Relaxed point defects in Hf2TiN3 (I4/mmm)

Each is one defect in a periodic cell, named by the atoms that it adds and removes. Nearby atoms may have rearranged, and its site needn't be the most stable one. Unless it was free, the lattice is the bulk crystal's, which may come from another functional.

One interstitial Li atom (Hf24LiN36Ti12), relaxed in r2SCAN with the lattice free:
73
Lattice="6.3368 -6.3121 0 -1.5873 -7.8933 -6.6845 3.1747 15.7866 0" pbc="T T T"
N 0.064 -9.473 -6.655
N 3.183 -9.484 -6.675
N 3.201 -6.293 -6.678
N 3.135 -3.18 -6.678
N 3.153 0.01 -6.675
N 6.272 0 -6.655
Li 1.587 6.313 -5.95
Hf -0.001 -3.159 -4.562
Hf 0 -0.003 -4.562
N 4.77 -11.051 -4.464
Hf 3.203 -9.461 -4.538
Hf 0.01 -6.32 -4.545
Hf 3.169 -6.331 -4.548
N 1.59 -4.735 -4.458
N 4.746 -4.739 -4.458
Hf 6.326 -3.154 -4.545
Hf 3.168 -3.143 -4.548
Hf 3.133 -0.013 -4.538
Hf 6.18 -0.009 -4.459
N 1.566 1.577 -4.464
Hf 3.166 3.14 -4.542
Hf 6.345 3.173 -4.542
N 1.583 4.777 -4.547
Hf 3.331 6.322 -4.459
N 1.591 7.848 -4.547
N 1.617 -7.879 -4.441
N 4.774 -7.885 -4.443
N 1.562 -1.588 -4.443
N 4.72 -1.594 -4.441
N 4.731 1.593 -4.449
N 4.78 4.72 -4.449
N 6.342 -3.126 -2.254
N 3.169 9.439 -2.254
N 3.19 -6.321 -2.224
N 6.334 -6.304 -2.215
Hf 4.749 -4.703 -2.16
N 3.147 -3.153 -2.224
N 3.148 0.002 -2.23
N 6.341 0.006 -2.228
Hf 1.592 1.593 -2.158
N 6.335 3.138 -2.239
N 3.176 3.175 -2.239
Hf 7.919 4.72 -2.158
N 3.169 6.307 -2.228
N 6.363 6.311 -2.23
Hf 4.762 11.016 -2.16
N 3.177 12.617 -2.215
Hf 1.593 -1.574 -2.088
Hf 4.739 -1.563 -2.129
Hf 4.737 1.57 -2.125
Hf 1.583 4.741 -2.134
Hf 4.773 4.743 -2.125
Hf 1.592 7.884 -2.134
Hf 4.772 7.876 -2.129
Hf 7.918 7.887 -2.088
Ti 6.342 -5.903 -0.078
Ti 3.169 12.216 -0.078
Ti 3.269 -3.174 -0.003
Ti 6.328 -3.242 -0.021
Ti 3.212 0.047 -0.001
Ti 6.286 -0.018 -0.023
N 1.676 1.642 -0.005
Ti 3.179 3.125 -0.009
Ti 6.331 3.188 -0.009
N 7.835 4.671 -0.005
N 1.591 4.753 -0.006
Ti 3.225 6.331 -0.023
Ti 6.299 6.266 -0.001
N 1.583 7.872 -0.006
Ti 6.241 9.487 -0.003
Ti 3.183 9.555 -0.021
N 4.847 11.046 -0.004
N 7.839 11.053 -0.004
